Relaxed structures from a DFT study of one Ti atom on free-standing monolayer 1H-MoS2 with a vacancy of one Mo and all its six S neighbours

They can include metastable forms and reference structures, such as a clean host or a free molecule. Learned potentials proposed many of the starting structures, and made any amorphous part.

A slab (Mo26S48Ti), relaxed in r2SCAN+rVV10:
75
Lattice="14.2758 8.2421 0 -14.2758 8.2421 0 0 0 17" pbc="T T F"
S -1.518 4.491 6.819
S 1.517 4.488 6.822
S -7.957 4.614 6.831
S -4.751 4.578 6.806
S 4.748 4.578 6.805
S 7.954 4.614 6.828
S -3.159 7.327 6.841
S 0 7.335 6.848
S 3.158 7.327 6.842
S -9.668 7.369 6.82
S -6.385 7.361 6.835
S 6.382 7.362 6.835
S 9.663 7.369 6.818
S -7.976 10.117 6.807
S -4.748 10.108 6.829
S -1.554 10.135 6.845
S 1.553 10.136 6.846
S 4.746 10.109 6.831
S 7.974 10.119 6.808
S -3.093 12.923 6.812
S 3.092 12.925 6.814
S 0.001 13.076 6.797
S -2.921 1.72 6.933
S 2.913 1.717 6.936
Mo -4.704 2.76 8.326
Mo 4.704 2.76 8.325
Mo -1.581 13.973 8.335
Mo 1.581 13.975 8.338
Mo 1.281 2.649 8.382
Mo -1.287 2.651 8.378
Mo 3.161 5.45 8.37
Mo -9.573 5.548 8.376
Mo -6.356 5.515 8.378
Mo -3.162 5.451 8.369
Mo 0 5.479 8.401
Mo 6.354 5.514 8.376
Mo 9.571 5.548 8.372
Mo -11.37 8.087 8.394
Mo 11.369 8.086 8.386
Mo -8.014 8.298 8.365
Mo -4.766 8.265 8.381
Mo -1.574 8.273 8.393
Mo 1.573 8.273 8.394
Mo 4.765 8.265 8.382
Mo 8.012 8.297 8.365
Mo -6.351 11.018 8.38
Mo -3.147 11.047 8.373
Mo 3.146 11.048 8.376
Mo 6.35 11.018 8.382
Mo -0.001 11.121 8.383
Ti -0.005 0.21 9.14
S -1.554 4.44 9.917
S 1.553 4.439 9.919
S -4.738 4.548 9.904
S 4.737 4.547 9.904
S -7.963 4.619 9.924
S 7.962 4.619 9.921
S -3.172 7.311 9.923
S 3.171 7.311 9.924
S -9.689 7.404 9.915
S -6.396 7.368 9.916
S 6.394 7.367 9.915
S 9.689 7.401 9.91
S -8.008 10.113 9.9
S -4.746 10.113 9.928
S 4.744 10.113 9.93
S 8.008 10.111 9.901
S -1.563 10.15 9.929
S 1.561 10.15 9.929
S -3.071 12.944 9.897
S 3.069 12.945 9.901
S -0.001 13.189 9.918
S -0.001 7.334 9.952
S 1.945 1.145 10.203
S -1.959 1.152 10.196

A slab (Mo26S48Ti), relaxed in r2SCAN+rVV10:
75
Lattice="14.2758 8.2421 0 -14.2758 8.2421 0 0 0 17" pbc="T T F"
S -2.94 1.703 6.799
S 1.534 4.439 6.833
S -1.525 4.482 6.811
S 4.75 4.522 6.81
S -9.634 7.322 6.835
S -3.151 7.31 6.841
S 0.011 7.308 6.84
S 3.169 7.29 6.843
S 6.367 7.316 6.837
S 9.628 7.328 6.806
S -7.962 10.067 6.812
S -4.729 10.091 6.843
S -1.539 10.107 6.813
S 1.577 10.102 6.814
S -6.325 12.82 6.834
S -3.078 12.929 6.828
S 3.121 12.925 6.832
S -4.716 4.517 6.854
S -7.925 4.576 6.856
S -6.353 7.314 6.853
S -11.378 9.914 6.92
S 4.764 10.088 6.851
S 8.006 10.071 6.852
S 0.005 13.131 6.913
Mo -1.355 2.643 8.332
Mo 11.308 8.103 8.323
Mo -9.566 10.939 8.327
Mo 0.023 11.058 8.329
Mo 1.264 2.589 8.39
Mo -4.626 2.671 8.388
Mo -3.135 5.448 8.381
Mo 0.015 5.443 8.386
Mo 3.164 5.409 8.371
Mo -9.539 5.508 8.406
Mo -6.324 5.466 8.403
Mo 6.348 5.47 8.387
Mo -11.371 8.042 8.375
Mo -4.742 8.242 8.392
Mo 1.586 8.242 8.389
Mo 4.766 8.228 8.39
Mo 7.988 8.234 8.375
Mo -7.982 8.256 8.379
Mo -1.562 8.252 8.391
Mo -6.346 10.99 8.386
Mo -3.103 11.039 8.369
Mo 3.135 11.027 8.378
Mo 6.379 10.986 8.401
Mo -4.706 13.751 8.378
Mo -1.609 14.088 8.379
Mo 1.626 14.067 8.37
Ti -14.151 8.171 9.139
S -1.527 4.439 9.903
S 1.551 4.391 9.915
S -4.695 4.514 9.934
S 4.731 4.49 9.908
S -6.363 7.332 9.933
S -3.147 7.304 9.935
S 0.011 7.3 9.939
S 3.17 7.273 9.925
S 6.377 7.315 9.931
S 9.667 7.346 9.895
S -9.671 7.373 9.917
S 11.464 9.864 9.927
S -7.997 10.073 9.912
S -4.715 10.104 9.924
S -1.524 10.144 9.909
S 1.556 10.132 9.913
S 4.744 10.087 9.932
S 8.019 10.05 9.932
S -6.315 12.827 9.932
S -3.03 12.948 9.909
S 3.054 12.932 9.915
S -7.928 4.576 9.958
S -12.33 9.346 10.201
S 0.011 14.226 10.187

A slab (Mo26S48Ti, net moment 2 μB), relaxed in r2SCAN+rVV10:
75
Lattice="14.2758 8.2421 0 -14.2758 8.2421 0 0 0 17" pbc="T T F"
S 2.973 1.729 6.792
S -4.761 4.541 6.806
S -1.553 4.452 6.832
S 1.533 4.49 6.804
S 4.722 4.547 6.835
S -7.962 4.596 6.818
S 7.927 4.595 6.838
S -6.379 7.338 6.827
S -3.176 7.31 6.844
S -0.019 7.325 6.833
S 3.146 7.332 6.829
S 6.363 7.337 6.835
S 9.657 7.345 6.826
S -9.652 7.362 6.803
S -7.998 10.09 6.835
S -4.771 10.099 6.836
S -1.578 10.132 6.843
S 1.528 10.135 6.836
S 4.729 10.1 6.821
S 7.953 10.086 6.798
S -3.13 12.925 6.806
S 3.07 12.921 6.804
S -0.028 13.073 6.799
S 11.356 9.912 6.932
Mo 1.389 2.639 8.307
Mo -11.312 8.148 8.33
Mo 9.547 10.955 8.324
Mo -1.62 13.988 8.33
Mo 1.561 13.972 8.331
Mo -1.305 2.597 8.382
Mo 4.645 2.705 8.369
Mo -3.174 5.424 8.369
Mo -0.02 5.449 8.372
Mo -9.587 5.534 8.355
Mo -6.36 5.493 8.373
Mo 3.135 5.469 8.366
Mo 6.328 5.491 8.382
Mo 9.539 5.533 8.383
Mo 11.383 8.052 8.392
Mo -4.779 8.247 8.383
Mo -8.003 8.254 8.365
Mo -1.591 8.261 8.385
Mo 1.558 8.268 8.382
Mo 4.747 8.257 8.376
Mo 7.993 8.279 8.364
Mo -6.38 11.003 8.388
Mo -3.166 11.041 8.377
Mo 3.124 11.046 8.361
Mo 6.334 11.004 8.37
Mo -0.025 11.121 8.379
Ti 14.154 8.232 8.976
S 2.854 1.675 9.909
S -1.562 4.408 9.909
S 1.529 4.446 9.883
S -4.75 4.514 9.898
S 4.704 4.543 9.918
S 7.929 4.599 9.937
S -6.394 7.335 9.922
S -3.18 7.294 9.921
S -0.014 7.31 9.928
S 3.149 7.32 9.923
S -9.684 7.364 9.893
S 6.371 7.352 9.916
S 9.677 7.394 9.912
S -8.016 10.073 9.921
S -4.765 10.1 9.931
S -1.58 10.141 9.924
S 1.543 10.148 9.919
S 4.724 10.109 9.917
S 7.982 10.093 9.9
S 6.297 12.847 9.91
S -3.094 12.94 9.899
S 3.056 12.944 9.89
S -0.018 13.207 9.925
S -1.854 1.085 10.208

A slab (Mo26S48Ti), relaxed in r2SCAN+rVV10:
75
Lattice="14.2758 8.2421 0 -14.2758 8.2421 0 0 0 17" pbc="T T F"
S -1.449 0.837 6.895
S 2.918 1.769 6.94
S -4.794 4.559 6.938
S 1.523 4.601 6.916
S 7.891 4.608 6.947
S -0.046 7.347 6.947
S 3.135 7.38 6.948
S -4.824 10.078 6.948
S 7.932 10.114 6.939
S -3.222 12.864 6.916
S -0.073 13.07 6.94
S -1.572 4.397 6.958
S -8.02 4.629 6.955
S 4.698 4.592 6.956
S -6.434 7.348 6.951
S -3.213 7.29 6.963
S -9.708 7.394 6.956
S 6.356 7.379 6.963
S 9.682 7.405 6.959
S -8.04 10.102 6.954
S -1.628 10.118 6.957
S 4.696 10.139 6.95
S 1.507 10.153 6.954
S 3.018 12.95 6.955
Mo -1.002 2.628 8.501
Mo 4.63 2.748 8.5
Mo -4.824 2.787 8.5
Mo 1.403 2.852 8.5
Mo -3.214 5.418 8.5
Mo -6.407 5.515 8.5
Mo -0.038 5.498 8.5
Mo 3.136 5.539 8.5
Mo 6.31 5.521 8.5
Mo 9.496 5.525 8.5
Mo -9.639 5.564 8.5
Mo 11.501 7.795 8.5
Ti -14.257 8.23 8.499
Mo -11.324 8.218 8.5
Mo -4.824 8.237 8.5
Mo -8.04 8.274 8.5
Mo -1.627 8.259 8.5
Mo 1.534 8.296 8.5
Mo 4.731 8.3 8.5
Mo 7.977 8.315 8.5
Mo -6.418 11.008 8.5
Mo -3.229 10.998 8.5
Mo 6.297 11.032 8.5
Mo -0.065 11.099 8.5
Mo 3.091 11.066 8.5
Mo -1.766 13.842 8.5
Mo 1.497 13.936 8.501
S -1.573 4.397 10.043
S -8.019 4.629 10.045
S 4.699 4.592 10.044
S -6.434 7.348 10.05
S -3.213 7.29 10.038
S -9.708 7.394 10.045
S 6.356 7.379 10.037
S 9.682 7.405 10.042
S -8.04 10.102 10.047
S -1.628 10.118 10.044
S 4.696 10.139 10.05
S 1.507 10.153 10.047
S 3.018 12.95 10.045
S -1.446 0.834 10.105
S 2.918 1.769 10.06
S -4.794 4.559 10.062
S 1.524 4.601 10.085
S 7.891 4.608 10.054
S -0.046 7.347 10.054
S 3.136 7.38 10.052
S -4.824 10.079 10.052
S 7.932 10.114 10.061
S -3.222 12.864 10.084
S -0.073 13.07 10.061

A slab (Mo26S48Ti), relaxed in r2SCAN+rVV10:
75
Lattice="14.2758 8.2421 0 -14.2758 8.2421 0 0 0 17" pbc="T T F"
S -9.651 7.352 6.949
S 3.083 12.924 6.949
S -2.984 1.722 6.967
S -4.746 4.547 6.956
S -1.557 4.45 6.955
S 1.554 4.451 6.953
S 4.74 4.543 6.957
S -7.957 4.594 6.953
S 7.959 4.597 6.955
S -6.373 7.33 6.952
S -3.168 7.306 6.952
S -0.002 7.293 6.954
S 3.163 7.308 6.952
S 6.365 7.332 6.952
S 9.644 7.365 6.956
S -11.3 9.953 6.956
S -7.973 10.076 6.956
S -4.748 10.09 6.952
S -1.565 10.107 6.956
S 1.564 10.109 6.954
S 4.741 10.096 6.952
S 7.965 10.078 6.956
S -3.078 12.913 6.954
S 0.005 13.051 6.957
Mo -1.433 2.645 8.503
Mo 1.435 2.64 8.499
Mo -4.699 2.713 8.502
Mo -0.001 5.423 8.5
Mo -9.574 5.527 8.5
Mo -6.352 5.489 8.501
Mo -3.159 5.452 8.501
Mo 3.155 5.453 8.5
Mo 6.348 5.49 8.5
Mo 9.579 5.531 8.501
Mo -11.289 8.136 8.5
Ti -14.188 8.19 8.49
Mo -7.986 8.249 8.501
Mo -4.763 8.242 8.5
Mo -1.581 8.241 8.5
Mo 1.577 8.244 8.5
Mo 4.756 8.246 8.5
Mo 11.268 8.161 8.504
Mo 7.974 8.251 8.501
Mo -9.587 10.946 8.501
Mo -6.352 10.996 8.501
Mo -3.146 11.025 8.5
Mo 3.139 11.033 8.5
Mo 6.346 10.998 8.5
Mo 0.002 11.071 8.5
Mo -1.569 13.921 8.501
Mo 1.584 13.95 8.5
S -2.987 1.725 10.038
S -4.746 4.548 10.047
S -1.556 4.452 10.047
S 1.554 4.451 10.046
S 4.739 4.544 10.044
S -7.957 4.594 10.048
S 7.959 4.596 10.047
S -6.373 7.33 10.049
S -3.168 7.307 10.049
S -0.001 7.293 10.046
S 3.163 7.309 10.048
S 6.363 7.332 10.049
S 9.642 7.364 10.048
S -11.302 9.954 10.044
S -7.973 10.075 10.046
S -4.748 10.09 10.049
S -1.565 10.107 10.044
S 1.564 10.109 10.045
S 4.74 10.096 10.049
S 7.963 10.078 10.047
S -3.078 12.912 10.047
S 0.005 13.051 10.044
S -9.652 7.351 10.051
S 3.083 12.924 10.051
